Relaxed point defects in Ti9C2N4 (P-3c1)

Each is one defect in a periodic cell, named by the atoms that it adds and removes. Nearby atoms may have rearranged, and its site needn't be the most stable one. Unless it was free, the lattice is the bulk crystal's, which may come from another functional.

Ir in place of one Ti atom (C12IrN24Ti53), relaxed in r2SCAN:
90
Lattice="-7.8164 -4.5128 0 7.8164 -4.5128 0 0 0 14.5261" pbc="T T T"
N -2.594 -7.522 0.104
N 2.613 -7.514 0.123
N 0.004 -2.998 0.119
Ti 0.849 -7.441 1.187
Ti -1.671 -6.043 1.215
Ti 3.547 -6.021 1.213
Ti 0.818 -4.552 1.222
Ti 6.028 -4.574 1.213
Ti -1.76 -2.951 1.226
Ti 3.466 -2.966 1.18
Ti 0.957 -1.524 1.209
Ti -4.412 -4.566 1.25
C -2.626 -4.53 2.309
C 2.609 -4.495 2.314
C 7.798 -4.508 2.278
N 0 -6.022 2.524
N -2.597 -1.509 2.524
N 2.628 -1.523 2.511
Ti -0.836 -7.55 3.627
Ti -3.5 -5.971 3.649
Ti 1.765 -5.999 3.615
Ir -6.211 -4.513 3.632
Ti -0.914 -4.513 3.632
Ti 4.314 -4.513 3.632
Ti -3.5 -3.054 3.614
Ti 1.765 -3.027 3.648
Ti -0.836 -1.475 3.636
N -2.597 -7.516 4.739
N 0 -3.004 4.739
N 2.628 -7.502 4.752
C 2.609 -4.53 4.949
C -2.626 -4.496 4.954
C 7.798 -4.518 4.985
Ti -1.76 -6.075 6.037
Ti -4.412 -4.46 6.013
Ti 0.818 -4.474 6.041
Ti -1.671 -2.983 6.048
Ti 3.547 -3.005 6.05
Ti 0.957 -7.502 6.054
Ti 3.466 -6.059 6.083
Ti 6.028 -4.452 6.05
Ti 0.849 -1.584 6.076
N 0.004 -6.028 7.144
N 2.613 -1.512 7.14
N -2.594 -1.503 7.159
N -2.598 -7.506 7.369
N -5.199 -3.012 7.376
N 0.004 -3.02 7.366
Ti -0.847 -7.448 8.48
Ti -3.548 -6.035 8.471
Ti 1.672 -6.037 8.483
Ti -6.032 -4.569 8.47
Ti -0.815 -4.564 8.471
Ti 4.396 -4.558 8.475
Ti -3.454 -2.937 8.482
Ti 1.755 -2.94 8.482
Ti -0.93 -1.524 8.479
C 0.002 -9.021 9.567
C -2.604 -4.514 9.562
C 2.606 -4.511 9.567
N -5.212 -6.015 9.78
N -0.001 -6.017 9.781
N 5.214 -6.014 9.785
Ti 0.849 -7.554 10.896
Ti -1.757 -5.981 10.893
Ti 3.454 -5.987 10.894
Ti -4.299 -4.513 10.895
Ti 0.908 -4.513 10.895
Ti 6.121 -4.513 10.895
Ti -1.757 -3.044 10.896
Ti 3.454 -3.039 10.895
Ti 0.849 -1.472 10.893
N -5.212 -3.011 12.009
N -0.001 -3.009 12.008
N 5.214 -3.012 12.004
C -2.604 -4.512 12.227
C 2.606 -4.514 12.222
C 0.002 -0.004 12.222
Ti -0.93 -7.502 13.31
Ti -3.454 -6.089 13.307
Ti 1.755 -6.086 13.307
Ti -6.032 -4.457 13.319
Ti -0.815 -4.462 13.318
Ti 4.396 -4.468 13.314
Ti -3.548 -2.991 13.318
Ti 1.672 -2.988 13.306
Ti -0.847 -1.577 13.309
N -5.199 -6.014 14.413
N 0.004 -6.005 14.423
N -2.598 -1.52 14.42

Ir in place of one C atom (C11IrN24Ti54), relaxed in r2SCAN:
90
Lattice="-7.8164 -4.5128 0 7.8164 -4.5128 0 0 0 14.5261" pbc="T T T"
N -2.646 -7.481 0.073
N -0.01 -3.065 0.073
N -5.152 -2.988 0.073
Ti 1.068 -7.081 1.206
Ti -1.651 -6.03 1.225
Ti 3.508 -6.037 1.243
Ti -4.393 -4.577 1.225
Ti 5.603 -4.561 1.206
Ti 0.836 -4.527 1.243
Ti 3.48 -2.969 1.243
Ti -1.764 -2.927 1.225
Ti 1.154 -1.893 1.206
Ir -7.814 -4.511 1.445
C -2.603 -4.511 2.292
C 2.608 -4.511 2.36
N 5.153 -6.044 2.568
N 0.009 -5.95 2.569
N 2.662 -1.541 2.568
Ti -0.84 -7.507 3.668
Ti -3.416 -5.987 3.655
Ti 1.755 -5.96 3.708
Ti -6.079 -4.541 3.668
Ti -0.918 -4.477 3.656
Ti 4.289 -4.526 3.708
Ti -3.474 -3.07 3.656
Ti 1.78 -3.048 3.708
Ti -0.89 -1.486 3.668
N -2.598 -7.524 4.763
N 2.602 -7.522 4.763
N 0.004 -3 4.763
C -7.814 -4.511 4.897
C -2.603 -4.511 4.982
C 2.609 -4.511 5.021
Ti 0.94 -7.512 6.063
Ti -1.742 -6.089 6.056
Ti 3.466 -6.092 6.082
Ti -4.4 -4.468 6.056
Ti 0.81 -4.464 6.082
Ti 6.041 -4.455 6.063
Ti -1.667 -2.977 6.056
Ti 3.548 -2.978 6.082
Ti 0.843 -1.566 6.063
N -5.211 -6.015 7.174
N 0.004 -6.019 7.174
N 5.216 -6.013 7.173
N -2.598 -7.516 7.384
N -5.208 -3.013 7.384
N -0.003 -3.004 7.383
Ti -0.844 -7.452 8.489
Ti -3.54 -6.037 8.491
Ti 1.67 -6.043 8.494
Ti -6.029 -4.564 8.489
Ti -0.813 -4.56 8.49
Ti 4.405 -4.558 8.494
Ti -3.455 -2.936 8.491
Ti 1.751 -2.932 8.494
Ti -0.935 -1.518 8.489
C -7.813 -4.511 9.582
C -2.603 -4.511 9.567
C 2.608 -4.511 9.565
N -5.212 -6.012 9.792
N 0.001 -6.021 9.792
N -2.597 -1.501 9.792
Ti 0.847 -7.558 10.91
Ti -1.753 -5.985 10.895
Ti 3.458 -5.988 10.879
Ti -4.303 -4.51 10.895
Ti 0.905 -4.509 10.88
Ti 6.128 -4.513 10.91
Ti -1.751 -3.039 10.894
Ti 3.462 -3.038 10.879
Ti 0.85 -1.463 10.909
N -2.583 -7.516 12.001
N -5.215 -3.025 12.001
N -0.009 -2.993 12.001
C -2.603 -4.511 12.204
C 2.609 -4.511 12.199
C -7.814 -4.512 12.253
Ti 1.744 -6.078 13.237
Ti 4.397 -4.476 13.237
Ti 1.684 -2.98 13.237
Ti -3.45 -6.084 13.289
Ti -0.816 -4.459 13.289
Ti -3.541 -2.991 13.289
Ti -0.924 -7.532 13.385
Ti -6.057 -4.454 13.385
Ti -0.826 -1.548 13.384
N -5.16 -6.043 14.404
N 0.001 -5.96 14.404
N -2.65 -1.532 14.404

Ir in place of one N atom (C12IrN23Ti54), relaxed in r2SCAN:
90
Lattice="-7.8164 -4.5128 0 7.8164 -4.5128 0 0 0 14.5261" pbc="T T T"
N -2.596 -7.518 0.114
N 2.603 -7.516 0.114
N 0.002 -3.013 0.114
Ti 0.86 -7.44 1.24
Ti -1.659 -6.045 1.24
Ti 3.546 -6.035 1.217
Ti -4.384 -4.559 1.198
Ti 0.809 -4.561 1.24
Ti 6.031 -4.561 1.217
Ti -1.751 -2.938 1.217
Ti 3.458 -2.945 1.198
Ti 0.935 -1.518 1.198
C -0.009 -9.011 2.299
C -2.585 -4.508 2.299
C 2.603 -4.528 2.299
N -5.208 -6.015 2.489
N -2.602 -1.503 2.502
N 0.003 -6.015 2.565
Ti -3.465 -5.989 3.565
Ti -6.103 -4.519 3.566
Ti 4.317 -4.503 3.599
Ti -3.463 -3.036 3.599
Ti 1.76 -3.026 3.565
Ti -0.845 -1.482 3.599
Ti -0.834 -7.544 3.693
Ti 1.746 -5.976 3.694
Ti -0.902 -4.526 3.694
N -5.172 -3.03 4.721
N 0.005 -2.965 4.722
N 5.176 -3.026 4.721
C -2.634 -4.45 4.905
C 2.677 -4.515 4.904
C -0.035 -0.056 4.904
Ti 3.452 -6.108 6.05
Ti 6.015 -4.444 6.049
Ti -1.642 -2.982 6.05
Ti 1.151 -7.896 6.055
Ti -2.201 -6.07 6.056
Ti -4.363 -4.515 6.055
Ti 1.059 -4.08 6.056
Ti 3.484 -2.985 6.054
Ti 0.885 -1.52 6.054
Ir 0.002 -6.015 6.364
N -2.603 -1.503 7.133
N -5.209 -6.015 7.212
N -5.131 -3.06 7.414
N 5.129 -3.048 7.414
N 0.01 -2.913 7.414
Ti -0.914 -7.467 8.534
Ti -3.558 -6.053 8.548
Ti 1.718 -6.083 8.533
Ti -6.002 -4.568 8.547
Ti 4.358 -4.598 8.492
Ti -0.797 -4.496 8.534
Ti -3.403 -2.952 8.492
Ti 1.751 -2.914 8.548
Ti -0.948 -1.472 8.492
C -7.803 -4.507 9.595
C -2.604 -4.523 9.595
C 2.599 -4.504 9.595
N 0.002 -6.016 9.74
N -5.208 -6.016 9.836
N -2.603 -1.503 9.795
Ti 0.839 -7.55 10.919
Ti -1.744 -5.973 10.919
Ti 3.454 -5.988 10.905
Ti -4.298 -4.505 10.933
Ti 0.913 -4.524 10.919
Ti 6.117 -4.505 10.905
Ti -1.747 -3.041 10.905
Ti 3.461 -3.046 10.933
Ti 0.845 -1.469 10.934
N -2.601 -7.518 12.023
N 2.606 -7.519 12.023
N 0.003 -3.009 12.023
C -0.004 -9.022 12.24
C -2.597 -4.506 12.24
C 2.61 -4.519 12.24
Ti -0.937 -7.495 13.323
Ti -3.451 -6.081 13.324
Ti 1.754 -6.09 13.324
Ti -6.03 -4.461 13.324
Ti -0.809 -4.462 13.324
Ti 4.399 -4.461 13.321
Ti -3.542 -2.986 13.321
Ti 1.673 -2.991 13.324
Ti -0.848 -1.574 13.321
N -5.208 -6.015 14.417
N 0.003 -6.015 14.444
N -2.603 -1.503 14.419

Ni in place of one Ti atom (C12N24NiTi53), relaxed in r2SCAN:
90
Lattice="-7.8164 -4.5128 0 7.8164 -4.5128 0 0 0 14.5261" pbc="T T T"
N -2.601 -7.516 0.105
N 2.608 -7.518 0.102
N 0.003 -3.004 0.105
Ti 0.854 -7.445 1.217
Ti -1.666 -6.032 1.218
Ti 3.547 -6.036 1.217
Ti -4.393 -4.559 1.218
Ti 0.818 -4.558 1.215
Ti 6.029 -4.56 1.218
Ti -1.751 -2.933 1.219
Ti 3.463 -2.932 1.217
Ti 0.939 -1.518 1.216
C 0.003 -9.019 2.308
C -2.603 -4.508 2.306
C 2.607 -4.508 2.302
N -5.208 -6.009 2.523
N 0 -6.013 2.52
N -2.603 -1.502 2.524
Ti -0.841 -7.553 3.639
Ti -3.448 -5.982 3.635
Ti 1.757 -5.981 3.63
Ti -6.116 -4.507 3.635
Ti -0.907 -4.508 3.632
Ti 4.306 -4.51 3.63
Ti -3.449 -3.04 3.64
Ti 1.761 -3.033 3.627
Ti -0.847 -1.459 3.636
N -0.011 -2.991 4.737
N 5.215 -3.013 4.745
N -5.201 -3.009 4.75
C 0.003 -9.021 4.981
C -2.59 -4.524 4.973
C 2.606 -4.517 4.953
Ti 0.938 -7.482 6.043
Ti 3.467 -6.076 6.037
Ti 0.815 -4.424 6.02
Ti 3.529 -2.99 6.024
Ti 0.856 -1.574 6.045
Ti -1.727 -6.114 6.055
Ti -4.381 -4.459 6.057
Ti 6.031 -4.449 6.07
Ti -1.679 -2.979 6.055
N 0.057 -5.992 7.106
N 5.214 -5.999 7.175
N 2.616 -1.515 7.156
N -2.584 -7.523 7.378
N 2.57 -7.512 7.386
N -0.014 -3.033 7.37
Ni -0.947 -7.68 8.501
Ti -3.534 -6.064 8.474
Ti 1.592 -6.081 8.484
Ti -0.82 -4.651 8.479
Ti -6.039 -4.587 8.475
Ti 4.404 -4.53 8.483
Ti 1.748 -2.963 8.475
Ti -3.468 -2.941 8.482
Ti -0.916 -1.525 8.479
C -0.014 -9.007 9.55
C -2.588 -4.529 9.551
C 2.598 -4.538 9.559
N -0.017 -5.954 9.824
N -2.596 -1.499 9.773
N 2.595 -1.505 9.775
Ti 0.816 -7.541 10.888
Ti -1.743 -5.98 10.9
Ti 3.46 -5.981 10.887
Ti -4.309 -4.506 10.883
Ti 0.941 -4.486 10.918
Ti 6.114 -4.518 10.896
Ti -1.756 -3.037 10.904
Ti 3.45 -3.036 10.892
Ti 0.841 -1.469 10.896
N -2.61 -7.515 11.993
N 2.594 -7.516 11.993
N -0.001 -3.004 12.007
C -2.612 -4.508 12.214
C 2.624 -4.515 12.231
C 7.81 -4.51 12.225
Ti -0.941 -7.491 13.303
Ti -3.452 -6.082 13.309
Ti 1.755 -6.087 13.305
Ti -6.031 -4.456 13.299
Ti -0.813 -4.463 13.309
Ti 4.405 -4.454 13.305
Ti -3.542 -2.983 13.301
Ti 1.675 -2.981 13.311
Ti -0.852 -1.57 13.308
N -5.208 -6.009 14.418
N 0.003 -6.015 14.422
N 5.21 -6.014 14.421

Ni in place of one C atom (C11N24NiTi54), relaxed in r2SCAN:
90
Lattice="-7.8164 -4.5128 0 7.8164 -4.5128 0 0 0 14.5261" pbc="T T T"
N -2.644 -7.491 0.089
N -0.007 -3.057 0.089
N -5.166 -2.99 0.089
Ti 1.02 -7.179 1.222
Ti -1.653 -6.039 1.223
Ti 3.511 -6.03 1.244
Ti -4.403 -4.575 1.223
Ti 5.707 -4.553 1.222
Ti 0.838 -4.539 1.244
Ti 3.467 -2.97 1.244
Ti -1.761 -2.925 1.223
Ti 1.089 -1.806 1.222
Ni 0 0 1.313
C -2.605 -4.513 2.301
C 2.605 -4.513 2.361
N -5.173 -6.036 2.556
N -0.002 -5.975 2.556
N -2.641 -1.528 2.556
Ti -0.867 -7.527 3.645
Ti -6.085 -4.512 3.645
Ti -0.865 -1.5 3.645
Ti -3.437 -5.981 3.656
Ti 1.749 -5.967 3.681
Ti -0.918 -4.499 3.656
Ti 4.294 -4.528 3.681
Ti -3.461 -3.059 3.656
Ti 1.774 -3.044 3.681
N -2.598 -7.523 4.756
N -5.216 -3.014 4.756
N -0.002 -3.001 4.756
C 0 0 4.86
C -2.605 -4.513 4.985
C 2.605 -4.513 5.007
Ti 0.936 -7.513 6.056
Ti -1.745 -6.089 6.057
Ti 3.458 -6.093 6.072
Ti -4.401 -4.47 6.057
Ti 0.811 -4.461 6.072
Ti 6.039 -4.458 6.056
Ti -1.671 -2.979 6.057
Ti 3.547 -2.984 6.072
Ti 0.842 -1.567 6.056
N 0.004 -6.02 7.17
N 5.211 -6.013 7.17
N 2.602 -1.506 7.17
N -2.601 -7.521 7.38
N -5.213 -3.013 7.38
N -0.003 -3.005 7.38
Ti -0.847 -7.453 8.488
Ti -3.544 -6.039 8.491
Ti 1.667 -6.044 8.493
Ti -6.031 -4.566 8.488
Ti -0.815 -4.562 8.491
Ti 4.401 -4.56 8.493
Ti -3.458 -2.937 8.491
Ti 1.749 -2.934 8.493
Ti -0.938 -1.519 8.488
C -2.605 -4.513 9.57
C 2.605 -4.513 9.57
C 0 0 9.582
N -5.214 -6.014 9.794
N -0.002 -6.022 9.794
N -2.601 -1.503 9.794
Ti 0.845 -7.559 10.911
Ti -1.757 -5.984 10.9
Ti 3.455 -5.987 10.89
Ti -4.304 -4.512 10.9
Ti 0.904 -4.511 10.89
Ti 6.123 -4.514 10.911
Ti -1.755 -3.042 10.9
Ti 3.458 -3.04 10.89
Ti 0.848 -1.465 10.911
N -2.589 -7.52 12.01
N -5.218 -3.024 12.01
N -0.01 -2.995 12.01
C -2.605 -4.513 12.218
C 2.605 -4.513 12.211
C 0 0 12.251
Ti -3.456 -6.089 13.301
Ti 1.746 -6.081 13.268
Ti -0.815 -4.461 13.301
Ti 4.394 -4.473 13.268
Ti -3.545 -2.988 13.301
Ti 1.677 -2.984 13.268
Ti -0.93 -7.529 13.376
Ti -6.055 -4.456 13.376
Ti -0.832 -1.553 13.376
N 0.002 -5.976 14.42
N 5.175 -6.036 14.42
N 2.64 -1.526 14.42

Ni in place of one N atom (C12N23NiTi54), relaxed in r2SCAN:
90
Lattice="-7.8164 -4.5128 0 7.8164 -4.5128 0 0 0 14.5261" pbc="T T T"
N -2.601 -7.519 0.114
N 2.601 -7.518 0.114
N -0.001 -3.014 0.114
Ti 0.855 -7.444 1.237
Ti -1.663 -6.044 1.237
Ti 3.544 -6.036 1.219
Ti -4.389 -4.561 1.207
Ti 0.808 -4.564 1.237
Ti 6.028 -4.564 1.219
Ti -1.755 -2.938 1.219
Ti 3.456 -2.944 1.207
Ti 0.933 -1.521 1.207
C -0.008 -9.014 2.304
C -2.592 -4.512 2.304
C 2.6 -4.525 2.304
N -2.605 -1.504 2.511
N 2.605 -1.504 2.498
N 0 -6.017 2.562
Ti -3.466 -5.988 3.594
Ti -6.109 -4.52 3.594
Ti 4.31 -4.506 3.611
Ti -3.464 -3.04 3.611
Ti 1.758 -3.03 3.594
Ti -0.846 -1.48 3.611
Ti -0.839 -7.551 3.684
Ti 1.748 -5.977 3.684
Ti -0.909 -4.523 3.684
N -5.186 -3.024 4.733
N 0.001 -2.979 4.733
N 5.185 -3.022 4.733
C -2.632 -4.463 4.921
C 2.662 -4.515 4.921
C -0.03 -0.048 4.921
Ti 1.089 -7.807 6.063
Ti -2.095 -6.065 6.063
Ti 3.443 -6.107 6.051
Ti -4.377 -4.511 6.055
Ti 6.018 -4.441 6.051
Ti 1.006 -4.179 6.063
Ti -1.644 -2.991 6.051
Ti 3.493 -2.979 6.055
Ti 0.884 -1.535 6.055
Ni 0 -6.017 6.363
N -2.605 -1.504 7.141
N 2.605 -1.504 7.206
N -5.149 -3.049 7.401
N 5.145 -3.042 7.401
N 0.004 -2.935 7.401
Ti -0.898 -7.479 8.515
Ti -3.554 -6.051 8.521
Ti 1.715 -6.064 8.515
Ti -6.01 -4.565 8.521
Ti 4.372 -4.59 8.492
Ti -0.817 -4.509 8.515
Ti -3.422 -2.944 8.492
Ti 1.748 -2.923 8.521
Ti -0.95 -1.491 8.492
C -7.808 -4.514 9.588
C -2.61 -4.519 9.588
C 2.602 -4.505 9.588
N 0 -6.017 9.709
N -2.605 -1.504 9.799
N 2.605 -1.504 9.821
Ti 0.839 -7.552 10.908
Ti -1.749 -5.976 10.908
Ti 3.451 -5.987 10.905
Ti -4.302 -4.511 10.924
Ti 0.91 -4.522 10.908
Ti 6.117 -4.508 10.905
Ti -1.751 -3.044 10.905
Ti 3.456 -3.044 10.924
Ti 0.847 -1.471 10.924
N -2.603 -7.519 12.018
N 2.602 -7.521 12.018
N 0.001 -3.012 12.018
C -0.004 -9.023 12.234
C -2.601 -4.511 12.234
C 2.605 -4.517 12.234
Ti -0.939 -7.498 13.321
Ti -3.454 -6.085 13.321
Ti 1.752 -6.09 13.321
Ti -6.031 -4.462 13.321
Ti -0.813 -4.463 13.321
Ti 4.395 -4.462 13.32
Ti -3.544 -2.989 13.32
Ti 1.668 -2.992 13.321
Ti -0.851 -1.575 13.32
N 0 -6.017 14.44
N -2.605 -1.504 14.421
N 2.605 -1.504 14.42

Cr in place of one Ti atom (C12CrN24Ti53, net moment 0.1 μB), relaxed in r2SCAN:
90
Lattice="-7.8164 -4.5128 0 7.8164 -4.5128 0 0 0 14.5261" pbc="T T T"
N -2.604 -7.517 0.113
N 2.61 -7.511 0.116
N 0.005 -2.997 0.117
Ti 0.855 -7.44 1.212
Ti -1.67 -6.036 1.219
Ti 3.547 -6.017 1.214
Ti -4.418 -4.55 1.249
Ti 0.818 -4.552 1.22
Ti 6.045 -4.559 1.225
Ti -1.757 -2.94 1.222
Ti 3.461 -2.927 1.22
Ti 0.947 -1.514 1.233
C -7.799 -4.506 2.321
C -2.622 -4.52 2.307
C 2.606 -4.494 2.31
N -0.004 -6.015 2.524
N -2.603 -1.503 2.522
N -5.234 -5.983 2.556
Ti -0.844 -7.552 3.631
Ti -3.49 -5.974 3.645
Ti 1.76 -5.998 3.614
Cr -6.192 -4.513 3.632
Ti -0.915 -4.513 3.632
Ti 4.306 -4.513 3.632
Ti -3.49 -3.052 3.618
Ti 1.76 -3.027 3.649
Ti -0.844 -1.474 3.632
N -5.234 -3.043 4.707
N -0.004 -3.011 4.739
N 5.213 -3.01 4.741
C -7.799 -4.519 4.942
C -2.622 -4.506 4.956
C 2.606 -4.532 4.953
Ti 0.947 -7.511 6.03
Ti -1.757 -6.086 6.041
Ti 3.461 -6.098 6.043
Ti -4.418 -4.476 6.014
Ti 0.818 -4.473 6.043
Ti 6.045 -4.466 6.038
Ti -1.67 -2.989 6.045
Ti 3.547 -3.009 6.049
Ti 0.855 -1.585 6.051
N 0.005 -6.029 7.146
N 2.61 -1.514 7.147
N -2.604 -1.508 7.15
N -2.597 -7.522 7.366
N -5.205 -3.018 7.357
N 0.004 -3.016 7.365
Ti -0.848 -7.452 8.477
Ti -3.543 -6.04 8.475
Ti 1.671 -6.042 8.476
Ti -6.027 -4.57 8.471
Ti -0.814 -4.567 8.474
Ti 4.398 -4.565 8.473
Ti -3.456 -2.941 8.478
Ti 1.755 -2.942 8.481
Ti -0.934 -1.527 8.476
C -7.813 -4.514 9.564
C -2.603 -4.514 9.562
C 2.608 -4.515 9.564
N 0.002 -6.019 9.781
N -2.602 -1.504 9.781
N 2.607 -1.505 9.781
Ti 0.85 -7.556 10.894
Ti -1.755 -5.982 10.894
Ti 3.456 -5.983 10.894
Ti -4.299 -4.513 10.895
Ti 0.91 -4.513 10.895
Ti 6.122 -4.513 10.895
Ti -1.755 -3.044 10.895
Ti 3.456 -3.042 10.895
Ti 0.85 -1.47 10.895
N -2.602 -7.521 12.008
N -5.209 -3.008 12.008
N 0.002 -3.007 12.008
C -7.813 -4.512 12.225
C -2.603 -4.511 12.227
C 2.608 -4.511 12.225
Ti -0.934 -7.499 13.313
Ti -3.456 -6.085 13.311
Ti 1.755 -6.084 13.309
Ti -6.027 -4.456 13.318
Ti -0.814 -4.459 13.315
Ti 4.398 -4.461 13.316
Ti -3.543 -2.986 13.314
Ti 1.671 -2.984 13.313
Ti -0.848 -1.573 13.312
N -5.205 -6.007 14.432
N 0.004 -6.009 14.424
N -2.597 -1.504 14.423

Cr in place of one C atom (C11CrN24Ti54), relaxed in r2SCAN:
90
Lattice="-7.8164 -4.5128 0 7.8164 -4.5128 0 0 0 14.5261" pbc="T T T"
N -2.611 -7.488 0.079
N -5.18 -3.02 0.079
N -0.026 -3.03 0.079
Ti 0.948 -7.29 1.185
Ti -1.65 -6.05 1.233
Ti 3.51 -6.024 1.208
Ti -4.414 -4.572 1.233
Ti 5.839 -4.56 1.185
Ti 0.845 -4.54 1.208
Ti 3.462 -2.974 1.208
Ti -1.752 -2.917 1.233
Ti 1.029 -1.689 1.185
C -2.605 -4.513 2.284
C 2.605 -4.513 2.316
Cr 0 0 2.336
N 5.13 -6.048 2.526
N 0.014 -5.932 2.526
N 2.672 -1.559 2.526
Ti -3.433 -5.972 3.649
Ti 1.77 -5.984 3.631
Ti -0.928 -4.5 3.649
Ti 4.297 -4.501 3.631
Ti -3.456 -3.066 3.649
Ti 1.75 -3.053 3.631
Ti -0.899 -7.386 3.72
Ti -5.947 -4.554 3.72
Ti -0.971 -1.599 3.72
C 0 0 4.732
N 2.615 -7.492 4.768
N 0.021 -3.032 4.768
N 5.18 -3.015 4.768
C -2.605 -4.513 4.99
C 2.605 -4.513 4.952
Ti 0.936 -7.518 6.053
Ti -1.76 -6.081 6.077
Ti 3.464 -6.076 6.06
Ti -4.386 -4.461 6.077
Ti 0.823 -4.475 6.06
Ti 6.043 -4.456 6.053
Ti -1.67 -2.996 6.077
Ti 3.53 -2.988 6.06
Ti 0.838 -1.564 6.053
N 0.002 -6.017 7.164
N 5.21 -6.015 7.164
N 2.605 -1.506 7.164
N 2.605 -7.516 7.376
N 0.005 -3.01 7.376
N 5.207 -3.012 7.376
Ti -0.843 -7.455 8.472
Ti -3.545 -6.041 8.488
Ti 1.667 -6.042 8.479
Ti -6.035 -4.567 8.472
Ti -0.812 -4.563 8.488
Ti 4.399 -4.561 8.479
Ti -3.459 -2.935 8.488
Ti 1.75 -2.936 8.479
Ti -0.938 -1.516 8.472
C -2.605 -4.513 9.562
C 2.605 -4.513 9.561
C 0 0 9.572
N -5.214 -6.014 9.784
N -0.001 -6.021 9.784
N -2.601 -1.503 9.784
Ti 0.846 -7.556 10.895
Ti -1.756 -5.982 10.89
Ti 3.454 -5.984 10.886
Ti -4.303 -4.514 10.89
Ti 0.907 -4.512 10.886
Ti 6.121 -4.515 10.895
Ti -1.758 -3.042 10.89
Ti 3.455 -3.043 10.886
Ti 0.849 -1.467 10.895
N -2.599 -7.52 11.993
N -5.213 -3.014 11.993
N -0.004 -3.004 11.993
C -2.605 -4.513 12.211
C 2.605 -4.513 12.205
C 0 0 12.238
Ti -0.941 -7.498 13.306
Ti -3.458 -6.087 13.292
Ti 1.75 -6.082 13.284
Ti -6.023 -4.461 13.306
Ti -0.816 -4.464 13.292
Ti 4.392 -4.469 13.284
Ti -3.543 -2.987 13.292
Ti 1.674 -2.987 13.284
Ti -0.852 -1.579 13.306
N -5.182 -6.016 14.405
N -0.016 -5.992 14.405
N -2.619 -1.53 14.405

Cr in place of one N atom (C12CrN23Ti54), relaxed in r2SCAN:
90
Lattice="-7.8164 -4.5128 0 7.8164 -4.5128 0 0 0 14.5261" pbc="T T T"
N 0 -6.017 0.073
N 5.186 -3.059 0.075
N -5.155 -3.005 0.075
N -0.031 -2.962 0.075
Ti 0.887 -7.651 1.06
Ti -1.858 -5.968 1.06
Ti 0.971 -4.432 1.06
Ti 3.545 -6.065 1.237
Ti -4.41 -4.583 1.201
Ti 6.002 -4.55 1.237
Ti -1.731 -2.923 1.237
Ti 3.447 -2.915 1.201
Ti 0.963 -1.527 1.201
C 2.688 -4.497 2.3
C -2.661 -4.449 2.3
C -0.028 -0.08 2.3
Cr 0 -6.017 2.424
N -2.605 -1.504 2.537
N 2.605 -1.504 2.531
Ti -3.429 -5.974 3.608
Ti -6.14 -4.495 3.608
Ti 1.752 -3.069 3.608
Ti -0.936 -7.705 3.684
Ti 1.93 -5.984 3.684
Ti 4.318 -4.53 3.662
Ti -0.994 -4.362 3.684
Ti -3.447 -3.021 3.662
Ti -0.871 -1.475 3.662
N -5.206 -3.04 4.775
N 0.025 -2.989 4.775
N 5.181 -2.997 4.775
C -2.638 -4.522 4.989
C 2.614 -4.48 4.989
C 0.024 -0.024 4.989
Ti 0.943 -7.512 6.068
Ti -1.766 -6.087 6.068
Ti 3.466 -6.085 6.076
Ti -4.399 -4.463 6.067
Ti 0.823 -4.453 6.068
Ti 6.024 -4.472 6.076
Ti -1.674 -2.981 6.076
Ti 3.546 -2.985 6.067
Ti 0.853 -1.578 6.067
N 0 -6.017 7.144
N -2.605 -1.504 7.187
N 2.605 -1.504 7.171
N -2.603 -7.519 7.386
N 2.602 -7.52 7.386
N 0 -3.012 7.386
Ti -0.848 -7.45 8.484
Ti -3.542 -6.035 8.486
Ti 1.665 -6.035 8.484
Ti -6.03 -4.563 8.486
Ti -0.817 -4.566 8.484
Ti 4.398 -4.56 8.492
Ti -3.461 -2.937 8.492
Ti 1.756 -2.941 8.486
Ti -0.937 -1.529 8.492
C -0.001 -9.022 9.567
C -2.602 -4.513 9.567
C 2.603 -4.516 9.567
N 0 -6.017 9.785
N -2.605 -1.504 9.793
N 2.605 -1.504 9.789
Ti 0.847 -7.554 10.89
Ti -1.754 -5.983 10.89
Ti 3.452 -5.984 10.895
Ti -4.3 -4.51 10.884
Ti 0.907 -4.515 10.89
Ti 6.119 -4.51 10.895
Ti -1.754 -3.044 10.895
Ti 3.455 -3.047 10.884
Ti 0.844 -1.469 10.884
N -5.204 -3.005 11.996
N -0.007 -3.004 11.996
N 5.211 -3.016 11.996
C 0.001 -9.024 12.21
C -2.604 -4.515 12.21
C 2.603 -4.513 12.21
Ti -0.943 -7.496 13.292
Ti -3.467 -6.096 13.279
Ti 1.752 -6.094 13.292
Ti -6.015 -4.468 13.279
Ti -0.809 -4.461 13.292
Ti 4.384 -4.479 13.296
Ti -3.524 -2.99 13.296
Ti 1.666 -2.975 13.279
Ti -0.86 -1.557 13.296
N -2.605 -1.504 14.444
N 2.605 -1.504 14.384
